Relaxed point defects in ScCsS2 (P63/mmc)

Each is one defect in a periodic cell, named by the atoms that it adds and removes. Nearby atoms may have rearranged, and its site needn't be the most stable one. Unless it was free, the lattice is the bulk crystal's, which may come from another functional.

One S vacancy (Cs14S27Sc14, charge +2), relaxed in r2SCAN:
55
Lattice="-7.7576 6.7183 0 -9.697 -3.3591 0 -1.9394 3.3591 15.8995" pbc="T T T"
Sc -13.57 3.361 0.002
Sc -5.819 3.354 0.004
S -7.764 -2.232 1.366
S -13.578 1.127 1.375
S -9.704 1.115 1.364
S -5.815 1.113 1.373
S -1.936 1.121 1.363
S -11.638 4.481 1.373
S -7.767 4.477 1.374
Cs -9.698 -1.116 3.921
Cs -11.61 2.249 3.912
Cs -7.766 2.206 3.87
Cs -15.544 2.263 3.872
Cs -3.848 2.25 3.869
Cs -13.583 5.568 3.914
Cs -9.721 5.622 3.914
S -13.693 1.198 6.508
S -5.693 1.174 6.509
S -7.775 4.344 6.511
S -11.637 4.48 6.609
S -9.708 1.011 6.711
S -1.845 1.17 6.703
S -15.607 4.537 6.71
Sc -7.486 0.147 7.793
Sc -11.905 0.161 7.791
Sc -7.764 6.411 7.793
Sc -9.752 3.284 7.974
Sc -13.617 3.441 7.975
Sc -5.817 3.357 7.994
Sc -11.54 6.713 7.979
S -11.668 2.197 9.339
S -7.741 2.178 9.323
S -3.835 2.28 9.332
S -13.587 5.645 9.333
S -9.641 5.589 9.339
S -5.874 5.616 9.327
Cs -9.698 1.111 12.028
Cs -5.792 1.133 11.993
Cs -7.753 4.448 11.994
Cs -15.517 4.483 12.031
Cs -11.634 4.478 11.975
Cs -3.904 4.49 11.993
Cs -9.685 7.838 12.031
S -11.631 2.239 14.506
S -7.756 2.231 14.514
S -17.451 5.596 14.513
S -13.575 5.599 14.508
S -9.693 5.602 14.512
S -5.821 5.604 14.517
S -11.628 8.957 14.513
Sc -13.575 3.364 15.89
Sc -9.697 3.358 15.89
Sc -5.818 3.358 15.891
Sc -1.943 3.363 15.896
Sc -11.637 6.718 15.893

One S vacancy (Cs14S27Sc14, charge +1, atomic moments summing to 0.4 μB), relaxed in r2SCAN:
55
Lattice="-7.7576 6.7183 0 -9.697 -3.3591 0 -1.9394 3.3591 15.8995" pbc="T T T"
Sc -5.82 3.359 0.002
S -7.763 -2.233 1.372
S -13.577 1.125 1.382
S -9.703 1.117 1.366
S -5.817 1.116 1.377
S -1.939 1.121 1.365
S -11.639 4.482 1.373
S -7.766 4.481 1.38
Cs -7.762 2.221 3.928
Cs -3.864 2.246 3.93
Cs -15.534 2.254 3.933
Cs -9.7 -1.117 3.952
Cs -11.62 2.253 3.954
Cs -13.58 5.58 3.957
Cs -9.717 5.611 3.954
S -5.754 1.147 6.545
S -13.632 1.16 6.547
S -7.768 4.416 6.543
S -9.702 1.061 6.643
S -1.892 1.14 6.632
S -15.569 4.511 6.646
S -11.639 4.482 6.594
Sc -11.79 0.084 7.856
Sc -7.601 0.086 7.859
Sc -7.763 6.539 7.857
Sc -9.725 3.318 7.97
Sc -13.596 3.407 7.972
Sc -5.816 3.355 7.985
Sc -11.58 6.713 7.979
S -11.645 2.216 9.341
S -7.758 2.205 9.334
S -3.851 2.257 9.345
S -13.583 5.617 9.344
S -9.665 5.592 9.346
S -5.845 5.611 9.337
Cs -9.695 1.094 11.936
Cs -15.533 4.489 11.937
Cs -11.634 4.477 11.945
Cs -9.672 7.847 11.938
Cs -5.796 1.131 11.95
Cs -7.753 4.451 11.953
Cs -3.898 4.491 11.951
S -11.627 2.238 14.505
S -7.758 2.229 14.508
S -17.45 5.596 14.514
S -13.577 5.597 14.504
S -9.693 5.606 14.508
S -5.823 5.606 14.509
S -11.628 8.957 14.506
Sc -11.635 0.001 15.89
Sc -13.578 3.363 15.886
Sc -9.695 3.359 15.888
Sc -5.82 3.36 15.889
Sc -15.514 6.716 15.897
Sc -11.636 6.721 15.891

One Cs vacancy (Cs13S28Sc14, charge -1), relaxed in r2SCAN:
55
Lattice="-7.7576 6.7183 0 -9.697 -3.3591 0 -1.9394 3.3591 15.8995" pbc="T T T"
S -7.778 -2.23 1.342
S -9.704 1.105 1.341
S -1.932 1.13 1.341
S -13.588 1.129 1.372
S -5.814 1.121 1.37
S -11.643 4.475 1.382
S -7.769 4.47 1.371
Cs -11.567 2.146 3.971
Cs -7.812 2.139 3.969
Cs -3.772 2.244 3.97
Cs -15.585 2.333 3.969
Cs -13.696 5.579 3.97
Cs -9.66 5.706 3.969
S -13.587 1.125 6.573
S -9.701 1.102 6.601
S -5.812 1.118 6.573
S -1.93 1.122 6.602
S -15.532 4.484 6.603
S -11.639 4.474 6.56
S -7.767 4.467 6.573
Sc -11.626 -0.006 7.946
Sc -7.767 -0.009 7.947
Sc -9.7 3.336 7.946
Sc -13.592 3.368 7.945
Sc -5.819 3.357 7.947
Sc -11.62 6.72 7.944
Sc -7.76 6.724 7.947
S -11.645 2.238 9.341
S -7.748 2.236 9.341
S -3.88 2.239 9.34
S -13.567 5.601 9.339
S -9.692 5.586 9.34
S -5.82 5.587 9.342
S -17.453 5.593 9.358
Cs -9.69 1.12 11.925
Cs -5.821 1.115 11.924
Cs -15.506 4.469 11.927
Cs -11.637 4.48 11.925
Cs -7.759 4.472 11.925
Cs -3.883 4.477 11.923
Cs -9.703 7.834 11.928
S -11.638 2.238 14.486
S -7.75 2.246 14.504
S -17.46 5.59 14.498
S -13.587 5.604 14.504
S -9.688 5.597 14.502
S -5.823 5.602 14.503
S -11.636 8.946 14.502
Sc -11.641 0.01 15.894
Sc -13.571 3.359 15.894
Sc -9.708 3.353 15.896
Sc -5.804 3.365 15.897
Sc -15.535 6.731 15.896
Sc -11.641 6.701 15.896
Sc -7.762 6.72 15.896

One Sc vacancy (Cs14S28Sc13, charge -3), relaxed in r2SCAN:
55
Lattice="-7.7576 6.7183 0 -9.697 -3.3591 0 -1.9394 3.3591 15.8995" pbc="T T T"
Sc -7.785 -0.058 0.004
Sc -3.807 0.016 0.008
Sc -5.864 3.418 0.012
S -9.724 1.1 1.395
S -5.826 1.122 1.353
S -13.589 1.153 1.394
S -11.605 4.472 1.395
S -7.578 -2.127 1.465
S -2.132 1.229 1.475
S -7.752 4.281 1.469
Cs -9.713 -1.165 3.787
Cs -15.552 2.28 3.793
Cs -9.651 5.616 3.795
Cs -7.778 2.136 3.902
Cs -11.643 2.238 3.878
Cs -3.977 2.312 3.9
Cs -13.474 5.649 3.895
S -15.515 4.486 6.546
S -13.583 1.128 6.573
S -9.718 1.108 6.572
S -5.825 1.126 6.589
S -1.949 1.133 6.555
S -11.621 4.481 6.561
S -7.758 4.472 6.552
Sc -7.77 -0.008 7.946
Sc -13.571 3.36 7.936
Sc -9.698 3.361 7.945
Sc -11.626 6.73 7.945
Sc -7.754 6.72 7.927
Sc -11.642 0.003 7.966
Sc -5.825 3.362 7.958
S -7.776 2.242 9.331
S -3.881 2.236 9.347
S -11.638 2.251 9.341
S -17.447 5.59 9.337
S -13.571 5.597 9.303
S -9.678 5.614 9.32
S -5.813 5.594 9.32
Cs -5.922 1.075 11.997
Cs -15.42 4.412 11.993
Cs -7.754 4.486 12.015
Cs -11.618 4.588 11.991
Cs -9.745 1.108 12.098
Cs -3.845 4.443 12.1
Cs -9.684 7.889 12.106
S -11.645 2.443 14.424
S -17.265 5.495 14.418
S -11.818 8.851 14.428
S -7.791 2.252 14.498
S -13.57 5.602 14.54
S -9.673 5.624 14.497
S -5.808 5.572 14.499
Sc -13.533 3.306 15.88
Sc -15.589 6.709 15.885
Sc -11.611 6.783 15.888

One Sc vacancy (Cs14S28Sc13, charge -2, atomic moments summing to 0.6 μB), relaxed in r2SCAN:
55
Lattice="-7.7576 6.7183 0 -9.697 -3.3591 0 -1.9394 3.3591 15.8995" pbc="T T T"
Sc -11.624 -0.049 0.024
Sc -7.757 -0.049 0.037
Sc -13.634 3.365 0.017
S -13.595 1.15 1.399
S -9.712 1.113 1.405
S -5.825 1.159 1.367
S -7.752 4.277 1.426
S -11.621 4.47 1.385
S -7.593 -2.13 1.46
S -2.13 1.214 1.465
Cs -9.715 -1.157 3.837
Cs -15.552 2.272 3.84
Cs -9.666 5.605 3.839
Cs -11.65 2.243 3.917
Cs -3.958 2.305 3.947
Cs -13.488 5.65 3.931
Cs -7.778 2.167 3.957
S -15.516 4.487 6.549
S -13.586 1.129 6.573
S -9.715 1.109 6.572
S -5.825 1.128 6.587
S -1.949 1.131 6.559
S -11.622 4.481 6.56
S -7.759 4.473 6.553
Sc -7.766 -0.006 7.947
Sc -13.57 3.359 7.934
Sc -9.698 3.362 7.945
Sc -11.629 6.728 7.944
Sc -7.754 6.718 7.929
Sc -11.642 0.006 7.963
Sc -5.826 3.363 7.958
S -7.775 2.242 9.331
S -3.88 2.236 9.344
S -11.637 2.251 9.339
S -17.447 5.593 9.333
S -13.571 5.595 9.305
S -9.681 5.614 9.319
S -5.81 5.594 9.319
Cs -15.439 4.419 11.945
Cs -11.618 4.558 11.936
Cs -5.909 1.074 11.962
Cs -7.747 4.481 11.976
Cs -9.731 1.119 12.054
Cs -3.845 4.451 12.053
Cs -9.681 7.88 12.055
S -17.266 5.51 14.428
S -11.804 8.854 14.433
S -7.775 2.255 14.508
S -11.645 2.447 14.467
S -13.572 5.565 14.526
S -9.684 5.611 14.488
S -5.801 5.575 14.494
Sc -5.762 3.36 15.876
Sc -11.64 6.773 15.857
Sc -7.773 6.773 15.87

One interstitial S atom (Cs14S29Sc14, charge -2), relaxed in r2SCAN:
57
Lattice="-7.7576 6.7183 0 -9.697 -3.3591 0 -1.9394 3.3591 15.8995" pbc="T T T"
Sc -7.754 6.707 0.457
S -7.502 -2.097 1.23
S -2.188 1.263 1.235
S -7.746 4.18 1.218
S -13.546 1.118 1.279
S -9.705 1.137 1.282
S -5.814 1.116 1.317
S -11.634 4.46 1.283
S -7.761 6.685 2.928
Cs -11.626 2.244 3.855
Cs -3.805 2.179 3.901
Cs -7.741 2.375 3.908
Cs -13.713 5.567 3.917
Cs -9.676 -0.718 4.063
Cs -15.157 2.014 4.064
Cs -10.094 5.471 4.088
S -5.824 1.121 6.568
S -1.956 1.128 6.608
S -15.511 4.476 6.61
S -7.771 4.475 6.614
S -13.511 1.084 6.688
S -9.706 1.197 6.679
S -11.703 4.435 6.69
Sc -7.762 6.721 7.936
Sc -11.615 -0.012 8.019
Sc -7.754 0.001 7.978
Sc -13.592 3.348 8.021
Sc -9.701 3.376 8.023
Sc -5.82 3.354 7.979
Sc -11.645 6.725 7.983
S -11.632 2.225 9.408
S -7.74 2.225 9.371
S -3.883 2.227 9.37
S -17.434 5.585 9.359
S -13.588 5.614 9.372
S -9.702 5.631 9.361
S -5.829 5.588 9.359
Cs -5.769 1.132 11.948
Cs -11.638 4.442 11.944
Cs -15.544 4.499 11.938
Cs -7.76 4.473 11.884
Cs -9.709 1.095 11.988
Cs -3.854 4.452 11.99
Cs -9.686 7.865 11.985
S -7.722 2.262 14.367
S -13.57 5.593 14.391
S -9.679 5.556 14.357
S -5.846 5.606 14.365
S -11.627 2.186 14.54
S -17.477 5.615 14.532
S -11.59 8.973 14.533
Sc -13.581 3.356 15.796
Sc -9.674 3.356 15.795
Sc -5.816 3.369 15.802
Sc -15.501 6.73 15.796
Sc -11.617 6.702 15.793
Sc -7.758 6.701 15.789

One interstitial Cs atom (Cs15S28Sc14, charge +1), loosely relaxed in r2SCAN:
57
Lattice="-7.7576 6.7183 0 -9.697 -3.3591 0 -1.9394 3.3591 15.8995" pbc="T T T"
S -7.761 -2.358 1.244
S -2.009 1.028 1.322
S -11.581 4.417 1.3
S -7.681 4.417 1.325
S -9.694 1.034 1.4
S -5.895 0.999 1.361
S -13.529 1.081 1.352
Cs -7.798 -0.657 3.87
Cs -11.714 2.559 3.924
Cs -4.653 2.597 3.887
Cs -9.03 5.868 3.909
Cs -11.047 -0.71 4.032
Cs -15.296 2.49 3.985
Cs -8.122 2.593 4.02
Cs -12.332 5.971 4.037
S -13.522 1.056 6.549
S -9.702 1.045 6.552
S -5.886 1.033 6.558
S -2.016 0.986 6.631
S -15.511 4.406 6.625
S -7.698 4.454 6.615
S -11.564 4.387 6.66
Sc -11.639 -0.084 7.985
Sc -7.768 -0.074 7.979
Sc -13.554 3.283 7.979
Sc -9.666 3.275 8.002
Sc -5.805 3.286 7.961
Sc -11.642 6.627 8.022
Sc -7.744 6.654 7.999
S -11.616 2.142 9.34
S -7.732 2.159 9.335
S -3.885 2.167 9.33
S -17.458 5.532 9.342
S -13.58 5.517 9.344
S -5.785 5.513 9.335
S -9.674 5.512 9.361
Cs -9.681 1.042 11.916
Cs -5.809 1.036 11.918
Cs -15.503 4.397 11.915
Cs -11.618 4.39 11.917
Cs -7.742 4.397 11.917
Cs -3.871 4.392 11.92
Cs -9.692 7.751 11.916
S -11.647 2.16 14.488
S -7.756 2.161 14.472
S -17.431 5.496 14.475
S -13.54 5.508 14.497
S -9.685 5.518 14.492
S -5.815 5.522 14.503
S -11.625 8.868 14.484
Sc -9.709 3.278 15.817
Sc -5.832 3.277 15.841
Sc -15.488 6.643 15.829
Sc -7.746 6.633 15.847
Sc -9.693 9.989 15.818
Sc -13.571 3.283 15.865
Sc -11.611 6.639 15.862

One interstitial Sc atom (Cs14S28Sc15, charge +3), relaxed in r2SCAN:
57
Lattice="-7.7576 6.7183 0 -9.697 -3.3591 0 -1.9394 3.3591 15.8995" pbc="T T T"
Sc -5.817 -1.116 1.336
S -13.59 1.074 1.344
S -9.747 1.145 1.343
S -1.9 1.131 1.342
S -7.765 4.478 1.334
S -7.862 -2.274 1.401
S -5.813 1.232 1.415
S -11.548 4.421 1.426
Cs -9.718 -1.103 4.093
Cs -15.523 2.213 4.077
Cs -11.644 2.218 4.09
Cs -3.861 2.25 4.091
Cs -7.787 2.26 4.076
Cs -9.67 5.613 4.083
Cs -13.58 5.599 4.478
S -13.583 1.13 6.583
S -9.694 1.119 6.58
S -5.824 1.15 6.607
S -1.947 1.118 6.582
S -15.542 4.465 6.612
S -11.615 4.466 6.611
S -7.76 4.479 6.583
Sc -11.637 0.003 7.948
Sc -7.775 0.009 7.983
Sc -13.574 3.343 7.982
Sc -9.679 3.347 7.962
Sc -5.82 3.375 7.962
Sc -11.623 6.731 7.981
Sc -7.776 6.709 7.962
S -11.624 2.231 9.323
S -7.754 2.24 9.337
S -3.88 2.241 9.323
S -17.462 5.609 9.324
S -13.574 5.607 9.323
S -9.688 5.592 9.33
S -5.825 5.595 9.331
Cs -9.679 1.13 11.826
Cs -5.832 1.132 11.821
Cs -15.517 4.474 11.773
Cs -11.646 4.48 11.775
Cs -7.76 4.457 11.827
Cs -3.872 4.484 11.774
Cs -9.697 7.838 11.776
S -11.69 2.211 14.449
S -5.828 5.657 14.45
S -11.607 8.935 14.443
S -17.49 5.577 14.451
S -13.528 5.574 14.453
S -9.701 5.635 14.455
S -7.756 2.24 14.785
Sc -10.026 3.514 15.694
Sc -5.525 3.564 15.684
Sc -15.497 6.36 15.691
Sc -11.578 6.715 15.845
Sc -7.792 6.78 15.849
Sc -13.578 3.358 15.861
Sc -9.747 10.017 15.853

One interstitial Sc atom (Cs14S28Sc15, charge +2, atomic moments summing to 0.7 μB), relaxed in r2SCAN:
57
Lattice="-7.7576 6.7183 0 -9.697 -3.3591 0 -1.9394 3.3591 15.8995" pbc="T T T"
Sc -5.824 -1.175 1.319
S -1.917 1.139 1.345
S -7.765 4.477 1.345
S -7.915 -2.289 1.415
S -13.584 1.067 1.374
S -9.74 1.146 1.357
S -5.837 1.21 1.401
S -11.498 4.422 1.423
Cs -15.527 2.208 4.041
Cs -3.868 2.244 4.05
Cs -7.789 2.264 4.041
Cs -9.665 5.621 4.048
Cs -9.729 -1.098 4.059
Cs -11.643 2.22 4.055
Cs -13.581 5.602 4.457
S -13.584 1.13 6.58
S -9.693 1.119 6.579
S -5.826 1.15 6.605
S -1.949 1.119 6.582
S -15.543 4.466 6.61
S -11.615 4.467 6.608
S -7.761 4.48 6.581
Sc -11.638 0.004 7.947
Sc -7.774 0.007 7.983
Sc -13.574 3.344 7.981
Sc -9.679 3.348 7.96
Sc -5.82 3.376 7.96
Sc -11.625 6.731 7.979
Sc -7.775 6.71 7.962
S -11.623 2.232 9.323
S -7.754 2.241 9.337
S -3.882 2.241 9.321
S -17.461 5.61 9.323
S -13.573 5.605 9.324
S -9.688 5.593 9.328
S -5.824 5.596 9.331
Cs -15.518 4.476 11.817
Cs -11.641 4.48 11.809
Cs -3.868 4.488 11.802
Cs -9.699 7.837 11.803
Cs -9.675 1.127 11.868
Cs -5.836 1.127 11.86
Cs -7.758 4.46 11.863
S -17.511 5.559 14.438
S -13.513 5.563 14.442
S -9.7 5.641 14.442
S -5.817 5.654 14.45
S -11.609 8.938 14.432
S -11.681 2.217 14.45
S -7.754 2.261 14.737
Sc -9.985 3.513 15.712
Sc -5.53 3.541 15.69
Sc -15.5 6.43 15.73
Sc -11.594 6.706 15.842
Sc -13.587 3.378 15.859
Sc -7.784 6.783 15.854
Sc -9.72 10.022 15.854

S in place of one Cs atom (Cs13S29Sc14, charge +1), relaxed in r2SCAN:
56
Lattice="-7.7576 6.7183 0 -9.697 -3.3591 0 -1.9394 3.3591 15.8995" pbc="T T T"
Sc -13.523 3.268 0.01
Sc -5.833 3.305 0.035
S -7.645 -2.299 1.317
S -13.53 1.065 1.36
S -5.815 1.063 1.376
S -11.61 4.518 1.374
S -7.747 4.482 1.388
S -9.651 0.767 1.544
S -1.615 1.245 1.514
S -10.351 -0.763 2.773
Cs -11.63 2.203 4.097
Cs -7.791 2.17 4.124
Cs -3.854 2.259 4.095
Cs -15.602 2.364 4.067
Cs -13.734 5.594 4.08
Cs -9.676 5.676 4.125
S -13.608 1.136 6.595
S -9.706 1.112 6.612
S -5.827 1.122 6.613
S -1.944 1.134 6.61
S -15.543 4.486 6.633
S -11.656 4.489 6.588
S -7.772 4.47 6.603
Sc -11.634 0.004 7.939
Sc -7.778 -0.011 7.963
Sc -9.714 3.347 7.964
Sc -13.601 3.373 7.963
Sc -5.826 3.363 7.972
Sc -11.629 6.729 7.963
Sc -7.773 6.735 7.957
S -11.649 2.242 9.341
S -3.875 2.247 9.349
S -9.706 5.597 9.35
S -7.762 2.244 9.359
S -17.468 5.593 9.363
S -13.571 5.601 9.354
S -5.831 5.594 9.356
Cs -9.704 1.099 11.82
Cs -5.794 1.115 11.816
Cs -15.485 4.472 11.838
Cs -11.619 4.459 11.849
Cs -7.777 4.501 11.847
Cs -3.873 4.486 11.826
Cs -9.706 7.824 11.861
S -7.744 2.174 14.435
S -11.616 2.214 14.509
S -17.374 5.519 14.483
S -5.809 5.541 14.541
S -3.86 2.412 14.594
S -13.469 5.604 14.553
S -9.785 5.562 14.644
Sc -9.624 3.225 15.836
Sc -6.03 3.28 15.82
Sc -13.641 3.389 15.767
Sc -19.163 6.683 15.844
Sc -11.615 6.999 15.832

S in place of one Cs atom (Cs13S29Sc14, charge -1), loosely relaxed in r2SCAN:
56
Lattice="-7.7576 6.7183 0 -9.697 -3.3591 0 -1.9394 3.3591 15.8995" pbc="T T T"
S -7.674 -2.201 1.257
S -5.793 1.123 1.349
S -13.541 1.162 1.344
S -9.634 1.199 1.259
S -7.704 4.501 1.347
S -1.684 1.279 1.408
S -11.614 4.49 1.359
S -10.568 -1.597 3.266
Cs -11.547 1.96 3.967
Cs -7.839 2.101 3.988
Cs -3.995 2.246 4.024
Cs -15.713 2.463 3.967
Cs -13.711 5.548 3.995
Cs -9.789 5.541 4.022
S -13.611 1.132 6.597
S -9.705 1.095 6.649
S -5.843 1.094 6.623
S -1.975 1.104 6.649
S -11.669 4.449 6.604
S -7.78 4.458 6.599
S -15.542 4.492 6.652
Sc -11.648 -0.022 7.962
Sc -7.778 -0.013 7.989
Sc -9.714 3.328 7.972
Sc -13.604 3.365 7.973
Sc -5.831 3.36 7.966
Sc -11.632 6.71 7.978
Sc -7.788 6.73 7.965
S -11.654 2.227 9.367
S -7.753 2.247 9.375
S -3.895 2.245 9.363
S -17.465 5.587 9.391
S -13.578 5.597 9.387
S -9.696 5.578 9.371
S -5.832 5.585 9.36
Cs -9.666 1.125 11.901
Cs -5.781 1.145 11.907
Cs -15.486 4.455 11.919
Cs -11.603 4.49 11.907
Cs -7.724 4.509 11.919
Cs -3.861 4.493 11.924
Cs -9.71 7.872 11.92
S -11.581 2.268 14.457
S -7.697 2.28 14.468
S -17.386 5.595 14.462
S -13.522 5.658 14.457
S -9.623 5.652 14.467
S -5.727 5.59 14.568
S -11.593 9.052 14.557
Sc -13.498 3.49 15.848
Sc -19.245 6.729 15.85
Sc -5.876 3.318 15.882
Sc -9.688 3.398 15.852
Sc -15.474 6.735 15.873
Sc -7.7 6.727 15.894
Sc -11.563 6.772 15.867

S in place of one Cs atom (Cs13S29Sc14, charge -3), relaxed in r2SCAN:
56
Lattice="-7.7576 6.7183 0 -9.697 -3.3591 0 -1.9394 3.3591 15.8995" pbc="T T T"
S -7.756 -2.252 1.174
S -9.707 1.147 1.18
S -1.96 1.106 1.179
S -13.591 1.136 1.328
S -5.811 1.123 1.327
S -7.776 4.472 1.319
S -11.648 4.477 1.352
S -9.682 -1.078 3.967
Cs -11.473 2.029 3.963
Cs -7.885 1.998 3.962
Cs -3.549 2.26 3.963
Cs -15.688 2.484 3.963
Cs -13.891 5.57 3.963
Cs -9.6 5.833 3.961
S -13.587 1.133 6.602
S -5.806 1.114 6.601
S -11.642 4.477 6.579
S -7.78 4.465 6.608
S -9.706 1.14 6.75
S -1.964 1.099 6.75
S -15.507 4.461 6.75
Sc -11.628 -0.002 7.985
Sc -7.768 -0.008 7.984
Sc -9.715 3.349 7.981
Sc -13.581 3.372 7.977
Sc -5.819 3.356 7.952
Sc -11.631 6.71 7.981
Sc -7.763 6.724 7.99
S -11.659 2.24 9.41
S -7.735 2.25 9.38
S -3.903 2.25 9.38
S -17.453 5.596 9.422
S -13.566 5.601 9.399
S -9.694 5.573 9.404
S -5.82 5.563 9.382
Cs -9.687 1.114 11.918
Cs -5.825 1.115 11.91
Cs -15.509 4.459 11.916
Cs -11.638 4.488 11.923
Cs -7.763 4.476 11.919
Cs -3.894 4.471 11.917
Cs -9.709 7.837 11.917
S -11.639 2.24 14.404
S -7.743 2.249 14.433
S -17.455 5.567 14.435
S -13.598 5.606 14.425
S -9.676 5.614 14.446
S -5.844 5.607 14.449
S -11.646 8.938 14.422
Sc -11.646 0.009 15.827
Sc -13.569 3.362 15.844
Sc -9.709 3.358 15.841
Sc -5.814 3.355 15.855
Sc -15.523 6.732 15.851
Sc -11.653 6.715 15.85
Sc -7.76 6.722 15.87

S in place of one Cs atom (Cs13S29Sc14, charge -2, atomic moments summing to 0.6 μB), relaxed in r2SCAN:
56
Lattice="-7.7576 6.7183 0 -9.697 -3.3591 0 -1.9394 3.3591 15.8995" pbc="T T T"
S -7.755 -2.247 1.224
S -9.707 1.133 1.227
S -1.958 1.112 1.226
S -13.59 1.133 1.336
S -5.809 1.122 1.336
S -11.644 4.477 1.349
S -7.775 4.47 1.332
S -9.701 -1.092 3.964
Cs -11.509 2.086 3.961
Cs -7.854 2.062 3.96
Cs -3.664 2.249 3.96
Cs -15.64 2.417 3.96
Cs -13.794 5.569 3.96
Cs -9.633 5.794 3.96
S -13.588 1.132 6.593
S -5.808 1.114 6.593
S -11.643 4.477 6.577
S -7.778 4.468 6.595
S -9.706 1.131 6.702
S -1.961 1.109 6.703
S -15.511 4.468 6.704
Sc -5.821 3.356 7.95
Sc -11.634 -0.002 7.979
Sc -7.766 -0.003 7.978
Sc -13.579 3.367 7.973
Sc -9.71 3.352 7.973
Sc -11.632 6.712 7.976
Sc -7.765 6.721 7.981
S -11.651 2.24 9.385
S -7.743 2.247 9.365
S -3.898 2.246 9.367
S -17.454 5.595 9.398
S -13.568 5.602 9.378
S -9.696 5.579 9.384
S -5.821 5.575 9.364
Cs -9.687 1.117 11.917
Cs -5.824 1.116 11.91
Cs -15.509 4.463 11.917
Cs -11.636 4.488 11.924
Cs -7.762 4.474 11.916
Cs -3.892 4.473 11.915
Cs -9.71 7.835 11.918
S -11.637 2.239 14.432
S -13.593 5.603 14.45
S -11.641 8.94 14.447
S -7.748 2.247 14.451
S -17.458 5.578 14.455
S -9.68 5.608 14.462
S -5.837 5.605 14.461
Sc -11.643 0.006 15.846
Sc -13.575 3.359 15.852
Sc -9.704 3.36 15.852
Sc -5.815 3.356 15.859
Sc -15.521 6.727 15.856
Sc -11.647 6.714 15.858
Sc -7.761 6.72 15.872

S in place of one Sc atom (Cs14S29Sc13, charge +1), loosely relaxed in r2SCAN:
56
Lattice="-7.7576 6.7183 0 -9.697 -3.3591 0 -1.9394 3.3591 15.8995" pbc="T T T"
S -7.773 6.699 0.387
S -8.01 -2.395 1.327
S -1.69 0.96 1.324
S -7.768 4.764 1.32
S -13.526 1.065 1.404
S -5.831 1.126 1.402
S -9.691 1.185 1.405
S -11.721 4.459 1.408
Cs -11.642 2.237 4.015
Cs -3.841 2.198 4.023
Cs -7.755 2.29 4.025
Cs -13.634 5.58 4.019
Cs -9.7 -1.089 4.095
Cs -15.49 2.212 4.094
Cs -9.732 5.575 4.1
S -13.569 1.101 6.578
S -9.698 1.128 6.579
S -5.824 1.116 6.554
S -1.936 1.117 6.585
S -15.522 4.47 6.583
S -11.658 4.476 6.578
S -7.761 4.477 6.584
Sc -11.636 -0.002 7.973
Sc -7.762 -0.001 7.959
Sc -13.577 3.348 7.964
Sc -5.812 3.347 7.96
Sc -9.703 3.357 7.967
Sc -11.642 6.72 7.956
Sc -7.756 6.71 7.974
S -11.634 2.238 9.339
S -7.765 2.238 9.328
S -3.878 2.229 9.336
S -17.449 5.595 9.337
S -13.577 5.597 9.315
S -9.692 5.604 9.332
S -5.811 5.575 9.334
Cs -9.721 1.092 11.943
Cs -5.873 1.108 11.863
Cs -15.483 4.43 11.863
Cs -11.619 4.527 11.863
Cs -7.762 4.476 11.912
Cs -3.849 4.463 11.942
Cs -9.7 7.861 11.943
S -7.86 2.192 14.539
S -11.62 2.417 14.479
S -17.315 5.483 14.487
S -5.735 5.523 14.546
S -13.583 5.593 14.468
S -11.801 8.889 14.488
S -9.694 5.696 14.551
Sc -5.934 3.222 15.814
Sc -13.477 3.416 15.822
Sc -9.767 3.495 15.822
Sc -15.521 6.59 15.828
Sc -7.596 6.687 15.816
Sc -11.765 6.766 15.821

S in place of one Sc atom (Cs14S29Sc13, charge -1), loosely relaxed in r2SCAN:
56
Lattice="-7.7576 6.7183 0 -9.697 -3.3591 0 -1.9394 3.3591 15.8995" pbc="T T T"
S -7.532 6.604 1.234
S -13.543 1.132 1.329
S -5.925 1.158 1.334
S -9.697 1.165 1.367
S -11.661 4.448 1.363
S -7.551 4.48 1.422
S -2.302 1.27 1.474
S -15.378 4.247 1.461
Cs -9.729 -1.149 3.862
Cs -11.662 2.226 3.915
Cs -9.689 5.632 3.872
Cs -7.812 2.22 3.987
Cs -4.012 2.311 3.967
Cs -13.548 5.643 3.952
Cs -15.479 2.206 4.079
S -1.956 1.137 6.529
S -15.528 4.497 6.545
S -11.641 4.482 6.531
S -13.572 1.118 6.589
S -9.732 1.114 6.55
S -5.844 1.126 6.564
S -7.78 4.484 6.557
Sc -7.786 0.006 7.93
Sc -13.573 3.364 7.929
Sc -9.716 3.364 7.926
Sc -11.631 6.732 7.916
Sc -7.773 6.734 7.924
Sc -11.642 -0.006 7.952
Sc -5.836 3.355 7.955
S -11.64 2.249 9.317
S -7.792 2.244 9.312
S -3.894 2.232 9.32
S -17.452 5.597 9.324
S -13.573 5.614 9.272
S -9.691 5.62 9.297
S -5.823 5.589 9.298
Cs -5.915 1.11 11.906
Cs -15.413 4.411 11.858
Cs -11.608 4.549 11.881
Cs -7.767 4.477 11.915
Cs -9.743 1.099 12.021
Cs -3.809 4.439 12.008
Cs -9.702 7.907 11.993
S -17.25 5.472 14.376
S -5.786 5.538 14.435
S -7.834 2.253 14.522
S -11.621 2.405 14.466
S -13.534 5.586 14.458
S -9.686 5.679 14.479
S -11.799 8.88 14.457
Sc -15.487 6.594 15.738
Sc -9.77 3.5 15.757
Sc -7.606 6.732 15.765
Sc -11.738 6.795 15.773
Sc -13.524 3.281 15.872
Sc -5.824 3.333 15.865
